Relaxed structures from a DFT study of an O vacancy near the interface of amorphous HfO2 on amorphous Al2O3

They can include metastable forms and reference structures, such as a clean host or a free molecule. Learned potentials proposed many of the starting structures, and made any amorphous part.

A periodic cell (Al104Hf80O315), relaxed in HSE06:
499
Lattice="11 11 0 -11 11 0 0 0 23.3476" pbc="T T T"
Al -3.241 5.71 0.003
Al 3.287 7.209 0
Al 3.32 18.22 0.014
O 0.755 4.529 0.15
O 0.777 15.543 0.128
Hf 0.029 6.562 0.228
Hf 0.039 17.591 0.225
Hf 1.036 9.585 0.303
O 2.103 11.259 0.274
Hf -6.28 13.297 0.426
Hf 4.757 13.307 0.425
Hf 1.19 20.55 0.352
O -1.309 3.042 0.52
O 3.737 5.492 0.536
O -8.592 11.208 0.524
O -1.304 14.094 0.54
O 3.775 16.524 0.533
O 7.107 7.268 0.597
O -3.921 7.231 0.652
Hf -2.791 12.819 0.79
Hf 8.177 12.823 0.784
Hf 4.507 9.998 0.934
Hf -6.49 10.024 0.984
O 1.671 7.693 1.126
Hf -2.969 8.94 1.058
Hf 8.043 8.948 1.085
O -0.966 19.248 1.141
O -1.017 8.172 1.153
O 1.726 18.646 1.156
O 4.399 7.828 1.332
O -6.59 7.87 1.344
O -2.43 10.977 1.52
O 8.57 10.978 1.482
O -3.566 4.963 1.605
O -3.543 16.002 1.589
O 1.016 1.972 1.686
O 1.075 13.086 1.687
Hf 5.33 5.827 1.848
O -4.701 9.833 1.811
O 6.28 9.82 1.805
Hf -5.64 5.847 1.86
O 4.236 12.067 1.855
O -5.942 14.758 1.944
O -0.872 5.596 2.013
O -6.595 12.149 1.991
O 5.044 14.744 1.959
O -0.824 16.689 2.001
Hf 0.06 3.784 2.162
Hf 0.059 14.856 2.179
O 0.661 10.024 2.251
O 0.839 20.904 2.34
O 3.224 9.92 2.461
O 6.944 12.722 2.535
O -7.61 9.955 2.637
O -3.942 12.772 2.61
Hf 2.29 11.755 2.722
Hf -8.651 11.752 2.761
Hf 2.87 7.974 3.015
O 1.605 4.452 3.084
Hf -0.397 8.434 3.129
O 1.613 15.494 3.089
Hf 2.889 19.012 3.064
Hf -0.357 19.366 3.138
O -2.575 9.039 3.166
O 8.421 9.038 3.161
Hf -2.566 5.268 3.325
O 3.877 6.26 3.312
Hf -2.599 16.285 3.333
O 3.897 17.294 3.319
Hf -3.607 10.904 3.364
Hf 7.375 10.908 3.373
O -1.471 3.473 3.54
O -4.406 6.463 3.512
O -1.458 14.526 3.547
O -4.421 17.475 3.498
O 1.128 7.295 3.673
Hf -5.695 13.637 3.657
Hf 5.314 13.677 3.695
O 1.165 18.241 3.706
O -7.506 12.834 4.136
O 3.516 12.81 4.092
O -1.584 6.981 4.173
O -1.591 17.976 4.181
O -3.912 3.951 4.341
O -3.915 14.974 4.332
O 1.271 11.889 4.444
O -2.033 11.587 4.489
O 8.971 11.586 4.46
O -9.732 11.868 4.455
Hf 2.629 5.129 4.63
O -6.474 15.228 4.622
O 4.521 15.257 4.626
Hf 2.621 16.186 4.633
Hf -3.531 7.938 4.738
Hf 7.458 7.941 4.737
O -4.631 9.754 4.736
O 6.357 9.755 4.723
O 3.275 8.62 4.838
O -7.753 8.542 4.937
O -0.256 9.197 4.982
O -0.253 20.172 4.974
O 6.481 12.549 5.132
Hf -2.612 13.525 5.056
Hf 8.404 13.517 5.078
O -4.545 12.577 5.156
Hf -0.229 11.136 5.489
Hf 10.768 11.114 5.486
O 1.91 3.502 5.588
O 1.927 14.526 5.576
Hf -5.275 5.573 5.662
Hf -5.281 16.562 5.651
O -3.252 17.045 5.744
O -3.244 6.041 5.751
O -5.22 7.594 5.889
O 5.766 7.592 5.876
O 1.33 6.058 6.028
Hf -6.346 9.286 6.025
Hf 4.646 9.289 6.008
O -0.937 5.083 6.127
Hf -0.469 7.186 6.06
O -6.816 11.267 6.091
O 4.189 11.275 6.088
Hf -8.368 12.621 6.107
Hf 2.642 12.636 6.081
O -0.935 16.105 6.148
O 1.328 17.066 6.052
Hf -0.477 18.194 6.085
O -0.718 2.08 6.192
O -2.42 8.601 6.234
O 8.568 8.614 6.226
O -0.709 13.103 6.186
O 3.808 5.898 6.446
O 3.816 16.895 6.47
O -9.592 11.019 6.828
O 1.419 11.032 6.818
O -2.893 3.176 6.932
O -2.888 14.186 6.913
Hf 0.637 4.124 7.021
O -6.651 13.816 7.016
O 4.366 13.815 6.997
Hf 0.645 15.129 7.018
Hf -5.345 12.243 7.194
Hf 5.657 12.236 7.201
O 0.92 8.216 7.297
O 0.91 19.216 7.317
O -1.094 10.639 7.406
O 9.901 10.626 7.41
O -4.715 5.014 7.532
Hf -2.563 5.117 7.487
O -3.266 11.829 7.506
O 7.735 11.819 7.509
O -4.724 16.012 7.524
Hf -2.568 16.12 7.489
Hf -3.071 9.841 7.58
Hf 7.927 9.832 7.595
Hf 2.54 6.959 7.657
O -5.111 10.122 7.687
O 5.887 10.114 7.683
Hf 2.544 17.967 7.664
O 1.6 2.418 7.84
O -7.298 8.7 7.837
O 3.693 8.697 7.814
O 1.619 13.425 7.826
O -1.388 6.92 7.85
O -1.42 17.943 7.86
Hf -1.57 1.797 8.098
Hf -1.571 12.808 8.086
O -0.924 3.805 8.425
O 1.516 5.324 8.393
Hf 0.651 9.945 8.354
O -0.922 14.811 8.425
O 1.517 16.328 8.4
Hf 0.642 20.944 8.371
Hf -6.107 15.026 8.639
Hf 4.896 15.028 8.634
O -7.128 11.786 8.676
O 3.889 11.784 8.677
O -4.993 13.35 8.939
O 6.007 13.35 8.936
O 4.131 5.891 9.313
O 4.137 16.888 9.32
O -0.009 0.807 9.378
O -2.612 9.233 9.366
O 8.391 9.239 9.386
Hf -6.717 9.924 9.423
Hf 4.288 9.914 9.411
O 0.005 11.815 9.368
O -2.611 5.486 9.535
O -2.614 16.481 9.538
Hf -8.779 12.656 9.62
Hf 2.225 12.651 9.611
O 3.191 3.511 9.685
O -8.876 10.338 9.746
O 2.131 10.337 9.733
O 3.195 14.505 9.68
Hf -1.567 7.332 9.858
O 2.224 7.302 9.906
O -0.003 8.689 9.906
Hf -1.573 18.331 9.873
O 2.235 18.302 9.915
O -0.004 19.678 9.921
O -2.122 2.181 10.004
O 5.793 8.449 10.014
O -5.211 8.457 10.02
O -2.117 13.18 9.996
Hf 2.199 5.233 10.287
Hf 2.208 16.228 10.287
O -5.149 10.938 10.434
O 5.848 10.932 10.432
Hf -1.409 4.059 10.526
Hf -1.409 15.058 10.528
O 0.792 3.803 10.566
O 0.794 14.808 10.572
O -5.38 14.978 10.797
O 5.62 14.974 10.792
Hf -6.457 7.136 10.875
Hf 4.549 7.129 10.874
Hf -5.404 12.885 10.885
Hf 5.591 12.882 10.882
O -0.48 6.051 11.012
O -0.489 17.049 11.023
Hf -3.748 9.599 11.069
Hf 7.245 9.597 11.08
O -7.369 8.949 11.23
O 3.633 8.941 11.219
Hf -0.807 0.85 11.308
Hf 1.52 8.884 11.342
Hf -0.801 11.849 11.296
O -7.288 12.498 11.254
O 3.709 12.494 11.254
Hf 1.52 19.881 11.351
O -2.623 7.864 11.489
O -2.629 18.862 11.503
O 1.284 1.453 11.586
O 1.285 12.453 11.582
O -2.749 11.27 11.762
O 8.245 11.267 11.768
O -2.756 4.426 12.042
O 3.21 5.954 12.005
O -4.854 6.487 12.019
O 6.145 6.482 12.027
O -2.754 15.424 12.049
O 3.208 16.955 12.01
O -0.829 2.71 12.116
Al -4.484 4.744 12.052
O -0.01 10.114 12.1
O -0.83 13.703 12.112
Al -4.482 15.739 12.062
O -0.008 21.115 12.105
Al 0.874 3.18 12.23
Al 0.873 14.178 12.232
Al -8.262 12.209 12.735
Al 2.734 12.206 12.736
O -4.53 13.069 12.702
O 6.461 13.061 12.701
Al -0.255 6.267 12.768
O 1.113 7.444 12.819
Al -0.257 17.263 12.778
O 1.111 18.44 12.829
Al -3.511 7.316 12.97
O -4.158 9.081 12.996
O 6.832 9.075 13.006
Al -3.515 18.312 12.983
O 0.645 4.775 13.105
O 0.635 15.767 13.117
O -8.872 10.464 13.226
O 2.125 10.456 13.219
Al -2.88 12.316 13.326
Al 8.11 12.316 13.328
O 2.232 2.902 13.369
O 2.232 13.902 13.369
O -1.933 6.321 13.557
Al 2.737 6.603 13.627
O -6.751 11.644 13.649
O -1.936 17.318 13.57
Al 2.737 17.604 13.632
O 4.241 11.638 13.655
O -1.174 11.726 13.673
O 9.826 11.731 13.665
O -4.427 4.585 13.843
Al -10.663 10.664 13.874
Al 0.335 10.66 13.873
O -4.422 15.582 13.853
Al -2.638 4.529 13.962
O -7.47 8.196 14.001
O 3.534 8.188 14
Al -2.633 15.527 13.972
Al -5.37 12.536 14.2
Al 5.62 12.532 14.2
O -2.38 2.794 14.286
Al -7.423 10.021 14.267
Al 3.569 10.013 14.268
O -2.371 13.793 14.291
O 4.369 5.858 14.487
O -3.979 11.456 14.52
O 7.015 11.455 14.524
O 4.367 16.868 14.478
Al 1.51 4.081 14.679
O -4.252 7.299 14.732
O 6.747 7.288 14.744
Al -4.169 9.691 14.664
Al 6.822 9.69 14.671
Al 1.51 15.076 14.685
O 0.853 1.188 14.898
Al -0.79 2.104 14.904
O 0.857 12.188 14.893
Al -0.786 13.1 14.914
Al -6.113 7.532 15.019
Al 4.886 7.523 15.024
O 1.943 5.83 15.068
Al -5.613 15.604 15.131
Al 5.378 15.609 15.117
O 1.944 16.826 15.075
O -0.187 9.623 15.21
O -0.193 20.622 15.202
O -0.181 3.795 15.332
O -5.827 9.496 15.289
O 5.166 9.491 15.293
O -5.766 13.793 15.395
O 5.215 13.803 15.376
O -0.177 14.792 15.351
O -2.78 9.162 15.622
O 8.215 9.155 15.622
O -2.591 5.185 15.785
O -7.924 10.819 15.781
O 3.057 10.801 15.782
O -2.584 16.18 15.803
Al -2.802 7.285 15.88
Al -2.801 18.276 15.89
O 2.393 3.192 15.987
Al -8.815 12.345 16.038
Al 2.181 12.334 16.046
O 2.391 14.185 15.995
O -1.031 7.062 16.196
O -1.03 18.06 16.206
Al 9.313 10.398 16.341
O -1.361 12.197 16.323
O 9.621 12.193 16.304
Al -0.774 5.164 16.423
Al -1.68 10.4 16.355
Al -0.768 16.16 16.439
Al 0.043 8.438 16.5
Al 0.04 19.44 16.494
O -6.688 7.343 16.681
O 4.322 7.34 16.688
Al 2.249 6.238 16.806
Al 2.251 17.245 16.81
O -5.147 15.862 16.883
O 5.835 15.867 16.869
Al -6.656 10.317 17.007
Al 4.337 10.306 17.001
O 1.615 7.906 17.144
Al 5.491 13.409 17.148
O 1.612 18.914 17.142
Al -5.485 13.403 17.169
Al -3.378 4.644 17.319
O 0.706 5.484 17.336
O -5.694 11.731 17.347
O 5.278 11.738 17.3
Al -3.363 15.641 17.344
O -3.741 13.833 17.391
O 7.236 13.836 17.353
O 0.707 16.493 17.357
O -3.654 7.144 17.47
O -3.641 18.143 17.491
O -0.646 9.686 17.632
O -2.983 10.965 17.607
O 8.008 10.957 17.602
Al -2.473 12.636 17.586
Al 8.496 12.637 17.551
O -0.652 20.694 17.621
O -8.523 12.551 17.745
Al 2.531 3.386 17.78
Al -5.386 7.627 17.808
Al 5.621 7.622 17.817
O 2.464 12.546 17.756
Al 2.522 14.384 17.786
O -1.428 4.349 17.916
O 3.185 5.171 17.884
O -1.419 15.35 17.941
O 3.178 16.173 17.891
O -5.476 9.344 18.025
O 5.531 9.343 18.023
O -8.049 10.08 18.197
O 2.951 10.068 18.201
Al 4.893 4.98 18.443
O -6.6 14.168 18.41
O 4.392 14.169 18.411
Al 4.89 15.984 18.439
Al 2.112 8.649 18.677
Al 6.885 10.231 18.702
Al -4.124 10.253 18.696
Al 2.106 19.667 18.668
O 1.159 3.542 18.94
Al 0.138 5.041 19.015
O 1.155 14.541 18.958
Al 0.142 16.048 19.038
O -1.87 2.033 19.116
O -3.392 5.107 19.054
O -3.375 16.1 19.085
O -5.694 6.583 19.163
O 5.323 6.575 19.172
Al -2.994 6.949 19.246
Al -8.318 11.521 19.247
O -1.832 13.013 19.157
Al -0.307 21.385 19.222
Al -0.305 10.352 19.25
Al 2.684 11.51 19.254
Al -2.994 17.942 19.274
O -1.264 6.804 19.433
O -3.338 8.844 19.468
O 7.653 8.838 19.507
O -1.269 17.846 19.494
Al -2.182 3.823 19.565
O -10.147 11.64 19.559
O 0.859 11.615 19.574
Al -2.176 14.8 19.593
O 0.67 8.95 19.666
O 0.667 19.988 19.657
O 1.132 6.235 19.935
O 3.062 7.926 19.939
O 3.051 18.946 19.933
O 1.119 17.261 19.957
O -4.259 11.416 20.113
O 6.709 11.426 20.076
Al 0.996 2.319 20.2
Al 0.987 13.296 20.199
O -8.252 13.01 20.281
O 2.742 13.008 20.296
O -5.637 15.432 20.261
O 5.353 15.447 20.256
Al -0.018 7.503 20.406
O -1.535 10.719 20.42
O 9.442 10.769 20.375
Al -7.022 14.223 20.392
Al 3.968 14.233 20.389
Al -0.004 18.555 20.435
O -0.737 4.204 20.539
O -7.22 10.671 20.526
O 3.796 10.663 20.514
Al 8.268 12.273 20.516
Al -2.665 12.216 20.578
O -0.733 15.216 20.556
Al 2.691 6.323 20.776
O 7.834 14.029 20.833
Al 2.696 17.349 20.762
O -3.135 13.997 20.878
Al -5.28 6.109 20.969
Al 5.716 6.084 20.983
O -3.736 6.988 20.97
O -3.737 17.968 21.004
O 2.996 4.552 21.126
Al -7.027 8.918 21.125
Al 3.974 8.909 21.133
O 2.993 15.581 21.109
Al -3.757 8.732 21.172
Al 7.24 8.706 21.212
Al -5.704 11.308 21.242
Al 5.293 11.316 21.231
O -5.927 13.252 21.419
O 5.07 13.267 21.417
O -5.345 9.386 21.485
O 5.663 9.38 21.518
Al -4.593 14.477 21.628
Al 6.392 14.512 21.608
O -6.674 7.001 21.702
O 4.324 6.976 21.71
O 0.499 2.429 21.919
O 0.478 13.412 21.929
O -0.058 7.951 22.106
Al 9.534 10.611 22.118
O 0.025 19.082 22.14
Al -1.312 10.509 22.205
O -2.375 11.982 22.344
O 8.481 12.007 22.294
Al -0.631 3.872 22.36
O -4.612 5.11 22.392
O 1.939 6.374 22.421
O -2.701 9.324 22.438
O 8.365 9.316 22.435
Al -0.637 14.894 22.365
O -4.608 16.082 22.405
O 1.955 17.409 22.417
O -1.59 5.488 22.739
O -1.566 16.54 22.729
O -7.873 9.009 22.775
O 3.129 9.007 22.764
Al 2.51 4.6 22.898
O -10.946 10.944 22.877
Al 2.542 15.675 22.883
O -5.824 11.398 23.02
O 5.191 11.404 23.004
O -8.147 13.84 23.233
O 2.927 13.938 23.209
Al 1.385 1.622 23.294
Al 1.487 12.871 23.3
O -4.345 13.701 23.286
O 6.661 13.75 23.267
Al -3.237 16.736 23.326

A periodic cell (Al104Hf80O315, charge -1, net moment 1 μB), relaxed in HSE06:
499
Lattice="11 11 0 -11 11 0 0 0 23.3476" pbc="T T T"
Al 1.533 12.757 0.022
Al -3.237 16.702 0.002
Al 3.315 18.211 0.022
O 0.763 4.516 0.124
Hf 0.036 6.548 0.181
O 0.784 15.537 0.154
Hf 0.025 17.576 0.252
Hf 1.204 20.544 0.335
Hf 1.208 9.487 0.375
Hf -6.27 13.287 0.418
Hf 4.778 13.339 0.441
O -1.29 3.029 0.511
O 3.758 5.479 0.501
O -8.587 11.204 0.508
O 2.355 11.221 0.53
O 3.769 16.519 0.542
O 7.073 7.23 0.603
O -3.86 7.265 0.614
O -1.287 14.081 0.56
Hf -2.773 12.811 0.802
Hf 8.202 12.81 0.798
Hf -6.471 10.015 0.991
Hf 4.366 10.007 0.98
O 1.694 7.54 1.102
Hf 7.976 8.933 1.076
Hf -2.903 8.951 1.067
O -1.01 19.207 1.15
O -0.919 8.221 1.152
O 1.731 18.645 1.153
O -6.583 7.866 1.346
O 4.37 7.867 1.299
O -2.378 10.982 1.546
O 8.582 10.959 1.474
O -3.549 4.995 1.589
O -3.533 15.975 1.607
O 1.021 1.971 1.666
O 1.074 13.03 1.73
O -4.665 9.838 1.788
O 6.263 9.849 1.768
Hf 5.284 5.846 1.877
Hf -5.645 5.866 1.876
O -5.939 14.753 1.92
O -0.849 5.63 2.007
O -6.592 12.135 1.977
O 4.374 12.288 2.028
O 5.088 14.818 1.962
O -0.825 16.648 2.016
Hf 0.07 3.79 2.141
Hf 0.07 14.818 2.196
O 0.827 20.908 2.317
O 0.991 9.743 2.425
O -7.617 9.951 2.632
O -3.934 12.762 2.618
O 7.043 12.766 2.583
Hf -8.643 11.764 2.745
O 3.568 10.094 2.837
Hf 2.411 11.783 2.836
Hf 2.815 8.15 2.936
O 1.627 4.411 3.054
O 1.626 15.479 3.101
Hf 2.856 19.017 3.073
Hf -0.398 19.408 3.129
Hf -0.339 8.271 3.154
O -2.561 9.008 3.168
O 8.389 9.033 3.152
Hf -2.57 5.259 3.307
O 3.835 6.361 3.261
Hf 7.343 10.89 3.343
Hf -2.595 16.275 3.341
O 3.877 17.308 3.331
Hf -3.596 10.892 3.362
O -1.46 3.481 3.524
O -4.403 6.465 3.518
O -4.43 17.47 3.504
O -1.46 14.505 3.561
O 1.186 7.137 3.681
Hf -5.692 13.682 3.659
Hf 5.299 13.668 3.659
O 1.117 18.275 3.699
O -7.499 12.858 4.117
O -1.594 6.941 4.207
O 3.492 12.89 4.198
O -1.604 17.986 4.177
O -3.901 3.972 4.335
O -3.923 14.963 4.341
O -9.735 11.892 4.433
Hf 2.562 5.292 4.55
O -2.033 11.559 4.505
O 8.944 11.57 4.463
O 1.27 11.871 4.483
O -6.499 15.311 4.535
O 4.532 15.264 4.628
Hf 2.634 16.16 4.646
Hf -3.541 7.938 4.741
Hf 7.44 7.941 4.739
O -4.647 9.754 4.717
O 6.339 9.755 4.722
O 3.193 8.519 4.911
O -7.785 8.556 4.946
O -0.234 9.136 4.977
Hf 8.383 13.509 5.046
O -0.278 20.196 4.975
O 6.439 12.575 5.141
Hf -2.612 13.506 5.06
O -4.552 12.58 5.165
Hf -0.23 11.088 5.497
Hf 10.76 11.139 5.472
O 1.923 3.586 5.566
O 1.904 14.528 5.607
Hf -5.31 16.572 5.641
Hf -5.28 5.578 5.675
O -3.266 17.045 5.74
O -3.267 6.071 5.8
O -5.249 7.605 5.874
O 5.748 7.596 5.876
Hf -6.363 9.306 6.011
Hf 4.592 9.279 5.966
O 1.329 17.075 6.047
O 1.302 6.1 6.063
Hf -0.503 7.206 6.115
O -6.84 11.288 6.088
O 4.158 11.269 6.099
Hf 2.621 12.643 6.142
Hf -8.377 12.683 6.065
O -0.941 16.108 6.134
Hf -0.476 18.202 6.062
O -0.727 2.092 6.169
O -0.949 5.109 6.159
O -2.431 8.626 6.231
O 8.553 8.61 6.231
O -0.723 13.071 6.189
O 3.792 5.89 6.457
O 3.81 16.892 6.481
O -9.599 11.055 6.815
O -2.893 3.181 6.909
O 1.4 11.024 6.855
O -2.886 14.187 6.914
Hf 0.652 4.159 7.008
O -6.649 13.839 6.983
O 4.334 13.815 7.022
Hf 0.631 15.151 7.031
Hf 5.643 12.234 7.18
Hf -5.356 12.254 7.181
O 0.887 8.223 7.346
O 0.91 19.231 7.3
O -1.107 10.629 7.421
O 9.892 10.641 7.402
O -4.73 5.001 7.544
Hf -2.577 5.113 7.501
O -3.276 11.831 7.518
O 7.722 11.829 7.49
O -4.728 16.021 7.52
Hf -2.578 16.128 7.477
Hf 2.536 6.974 7.648
Hf -3.084 9.844 7.597
Hf 7.907 9.842 7.582
O -5.125 10.13 7.677
O 5.87 10.126 7.683
Hf 2.539 17.98 7.656
O 1.609 2.448 7.82
O -7.304 8.711 7.833
O 3.683 8.707 7.819
O -1.406 17.939 7.848
O -1.439 6.945 7.882
O 1.584 13.439 7.859
Hf -1.581 1.811 8.073
Hf -1.576 12.808 8.085
Hf 0.643 20.964 8.344
O -0.927 3.808 8.423
O 1.509 5.347 8.407
Hf 0.632 9.948 8.39
O -0.932 14.816 8.424
O 1.506 16.351 8.407
Hf -6.119 15.044 8.616
Hf 4.883 15.021 8.644
O -7.122 11.804 8.682
O 3.854 11.789 8.68
O 5.994 13.339 8.934
O -5.005 13.372 8.924
O 4.124 5.899 9.313
O 4.13 16.89 9.328
O 0 0.826 9.362
O -2.616 9.247 9.386
O 8.382 9.241 9.372
Hf -6.719 9.938 9.415
Hf 4.279 9.921 9.402
O -0.01 11.815 9.386
O -2.614 16.492 9.532
O -2.619 5.476 9.552
Hf -8.786 12.668 9.604
Hf 2.212 12.658 9.629
O 3.191 3.516 9.683
O -8.876 10.346 9.733
O 3.179 14.514 9.695
O 2.121 10.338 9.759
Hf -1.575 7.334 9.884
O 2.235 7.314 9.936
O -0.012 8.681 9.944
Hf -1.569 18.34 9.857
O 2.238 18.316 9.921
O -0.004 19.693 9.902
O -2.126 2.175 9.991
O 5.789 8.45 10.009
O -5.214 8.464 10.019
O -2.125 13.189 10.002
Hf 2.199 5.239 10.29
Hf 2.198 16.239 10.292
O 5.842 10.931 10.431
O -5.145 10.951 10.427
Hf -1.409 4.052 10.518
Hf -1.414 15.064 10.522
O 0.795 3.799 10.562
O 0.786 14.813 10.576
O -5.38 14.99 10.794
O 5.619 14.969 10.793
Hf -6.464 7.146 10.873
Hf 4.539 7.139 10.874
Hf -5.416 12.903 10.87
Hf 5.595 12.878 10.882
O -0.482 6.045 11.019
O -0.482 17.061 11.016
Hf -3.76 9.608 11.078
Hf 7.242 9.593 11.069
O -7.369 8.964 11.227
O 3.641 8.955 11.232
Hf -0.807 0.846 11.288
Hf -0.809 11.854 11.309
O -7.294 12.5 11.252
O 3.709 12.505 11.261
Hf 1.519 19.891 11.335
Hf 1.527 8.887 11.36
O -2.634 7.871 11.505
O -2.625 18.864 11.494
O 1.28 1.448 11.578
O 1.281 12.459 11.596
O -2.752 11.272 11.773
O 8.246 11.264 11.759
O -2.757 4.419 12.043
Al -4.483 4.745 12.047
O 3.215 5.949 12.013
O -4.86 6.487 12.018
O 6.143 6.493 12.027
O -2.752 15.437 12.047
O 3.207 16.96 12.013
O -0.833 2.699 12.107
O -0.012 10.121 12.113
O -0.835 13.711 12.118
Al -4.481 15.752 12.057
O -0.015 21.113 12.097
Al 0.87 3.173 12.223
Al 0.867 14.186 12.237
Al -8.268 12.203 12.728
Al 2.736 12.212 12.74
O -4.54 13.07 12.694
O 6.466 13.057 12.701
Al -0.253 6.26 12.774
O 1.114 7.438 12.834
Al -0.255 17.273 12.772
O 1.115 18.448 12.826
Al -3.521 7.316 12.977
O -4.174 9.082 13.004
O 6.841 9.077 13.003
Al -3.51 18.316 12.977
O 0.639 4.763 13.105
O 0.634 15.776 13.12
O -8.875 10.456 13.215
O 2.128 10.458 13.221
Al -2.886 12.326 13.328
Al 8.114 12.309 13.321
O 2.228 2.894 13.361
O 2.229 13.908 13.374
O -1.935 6.317 13.557
Al 2.743 6.599 13.631
O -1.931 17.326 13.572
Al 2.735 17.608 13.632
O -6.762 11.643 13.656
O 4.244 11.642 13.655
O -1.176 11.734 13.679
O 9.823 11.721 13.666
O -4.427 4.584 13.839
O -4.412 15.596 13.849
Al 0.336 10.666 13.877
Al 0.333 21.655 13.866
Al -2.637 4.522 13.954
O -7.463 8.193 14.002
O 3.534 8.189 14.005
Al -2.627 15.534 13.969
Al -5.378 12.538 14.193
Al 5.628 12.531 14.201
O -2.378 2.788 14.284
Al -7.429 10.014 14.263
Al 3.574 10.014 14.265
O -2.373 13.8 14.293
O 4.377 5.864 14.489
O -3.984 11.463 14.518
O 7.021 11.451 14.523
O 4.368 16.867 14.49
Al 1.513 4.063 14.674
O -4.249 7.29 14.736
O 6.755 7.292 14.745
Al -4.168 9.7 14.668
Al 6.833 9.686 14.67
Al 1.513 15.078 14.688
O 0.855 1.176 14.89
Al -0.789 2.092 14.902
O 0.86 12.188 14.899
Al -0.787 13.101 14.918
Al -6.107 7.53 15.024
Al 4.894 7.528 15.025
O 1.951 5.81 15.062
Al -5.602 15.612 15.126
Al 5.386 15.609 15.12
O 1.945 16.829 15.078
O -0.185 9.624 15.21
O -0.186 20.613 15.203
O -0.177 3.781 15.327
O -5.823 9.494 15.294
O 5.173 9.492 15.289
O -5.762 13.809 15.375
O 5.223 13.802 15.378
O -0.172 14.79 15.352
O -2.775 9.162 15.616
O 8.224 9.15 15.624
O -2.586 5.178 15.78
O -7.94 10.786 15.78
O 3.065 10.802 15.778
O -2.573 16.176 15.811
Al -2.794 7.281 15.877
Al -2.79 18.269 15.891
O 2.396 3.169 15.981
Al -8.814 12.32 16.036
Al 2.19 12.335 16.045
O 2.397 14.188 15.997
O -1.023 7.056 16.187
O -1.017 18.053 16.212
Al 9.32 10.389 16.348
O -1.365 12.193 16.322
O 9.628 12.184 16.306
Al -0.774 5.15 16.412
Al -1.671 10.395 16.354
Al -0.758 16.154 16.448
Al 0.049 8.433 16.494
Al 0.052 19.435 16.497
O 4.342 7.34 16.689
O -6.667 7.357 16.69
Al 2.243 6.219 16.799
Al 2.256 17.235 16.815
O -5.136 15.851 16.882
O 5.853 15.869 16.869
Al -6.64 10.301 16.994
Al 4.35 10.299 16.994
O 1.624 7.894 17.123
Al -5.48 13.407 17.145
Al 5.5 13.401 17.148
O 1.621 18.903 17.147
Al -3.362 4.628 17.316
O 0.704 5.466 17.323
O -5.713 11.741 17.279
O 5.292 11.73 17.297
O -3.734 13.825 17.388
O 7.244 13.825 17.353
Al -3.353 15.633 17.352
O 0.721 16.478 17.364
O -3.633 7.152 17.474
O -3.625 18.13 17.493
O -0.634 9.684 17.632
O -2.974 10.949 17.612
O 8.015 10.95 17.607
Al -2.474 12.623 17.591
Al 8.505 12.628 17.555
O -0.641 20.685 17.625
O -8.524 12.528 17.742
Al 2.538 3.363 17.772
Al -5.362 7.634 17.812
Al 5.638 7.615 17.82
O 2.488 12.543 17.751
Al 2.544 14.379 17.79
O -1.428 4.324 17.901
O 3.19 5.156 17.867
O 3.197 16.174 17.89
O 5.542 9.337 18.022
O -5.439 9.354 18.035
O -1.395 15.335 17.952
O -8.025 10.057 18.197
O 2.961 10.064 18.186
Al 4.896 4.967 18.435
O -6.598 14.154 18.396
O 4.41 14.169 18.406
Al 4.911 15.986 18.441
Al 2.135 8.636 18.651
Al -4.071 10.215 18.729
Al 6.888 10.231 18.711
Al 2.122 19.65 18.675
O 1.164 3.524 18.928
Al 0.145 5.029 19.004
O 1.188 14.53 18.973
Al 0.167 16.026 19.047
O -1.863 2.02 19.121
O -3.378 5.097 19.051
O -3.348 16.085 19.093
O -5.664 6.588 19.166
O 5.339 6.553 19.163
Al -2.972 6.933 19.25
Al -8.299 11.497 19.244
Al 2.704 11.505 19.248
O -1.819 12.993 19.154
Al -0.298 21.365 19.233
Al -0.271 10.35 19.25
Al -2.977 17.932 19.28
O -1.238 6.772 19.402
O -3.281 8.822 19.496
O 7.664 8.833 19.5
O -1.254 17.828 19.512
Al -2.169 3.811 19.562
O 0.698 8.938 19.645
O -10.13 11.615 19.56
O 0.886 11.618 19.575
Al -2.15 14.78 19.602
O 0.679 19.966 19.661
O 1.16 6.226 19.891
O 3.099 7.903 19.89
O 3.067 18.927 19.939
O 1.133 17.244 19.964
O -4.22 11.394 20.123
O 6.712 11.421 20.089
Al 1.014 2.298 20.188
Al 1.021 13.292 20.233
O -5.616 15.407 20.242
O -8.234 12.988 20.271
O 2.776 12.999 20.295
O 5.366 15.45 20.25
Al 0.006 7.486 20.373
O -1.481 10.717 20.44
O 9.451 10.754 20.383
Al -7 14.199 20.376
Al 3.992 14.229 20.395
O -0.722 4.201 20.524
O -7.188 10.648 20.519
O 3.803 10.655 20.502
Al 8.274 12.26 20.524
Al 0.012 18.538 20.453
Al -2.626 12.196 20.594
O -0.695 15.163 20.574
Al 2.718 6.305 20.736
O 7.858 14.026 20.842
Al 2.707 17.331 20.779
O -3.111 13.972 20.878
Al -5.263 6.106 20.972
Al 5.736 6.058 20.974
O -3.703 6.97 20.984
O -3.734 17.965 20.993
O 3.017 4.531 21.092
Al -6.994 8.895 21.129
Al 3.985 8.893 21.099
O 3.008 15.562 21.128
Al -3.698 8.717 21.21
Al 7.236 8.701 21.202
Al -5.676 11.286 21.241
Al 5.286 11.308 21.262
O -5.906 13.228 21.402
O 5.1 13.267 21.413
O -5.303 9.363 21.482
O 5.664 9.386 21.502
Al -4.572 14.451 21.619
Al 6.415 14.504 21.616
O -6.659 6.99 21.707
O 4.342 6.96 21.686
O 0.506 2.414 21.9
O 0.541 13.372 21.979
O -0.076 7.917 22.068
Al 9.529 10.59 22.13
Al -1.206 10.531 22.23
O 0.035 19.077 22.155
Al -0.626 3.856 22.345
O 8.481 11.991 22.298
O -4.613 5.103 22.394
O 1.95 6.345 22.365
O -2.62 9.342 22.448
O 8.354 9.297 22.434
O -2.318 11.979 22.36
Al -0.599 14.86 22.394
O -4.578 16.054 22.381
O 1.956 17.393 22.423
O -1.592 5.456 22.724
O 3.071 8.964 22.675
O -1.561 16.517 22.739
O -7.854 8.999 22.771
Al 2.521 4.588 22.866
Al 2.539 15.651 22.903
O 0.057 21.932 22.868
O -5.815 11.38 23.013
O 5.099 11.418 23.035
O -8.135 13.83 23.21
O 2.925 13.909 23.24
Al 1.392 1.615 23.28
Al -3.234 5.721 23.33
Al 3.289 7.179 23.318
O -4.329 13.672 23.277
O 6.686 13.743 23.278
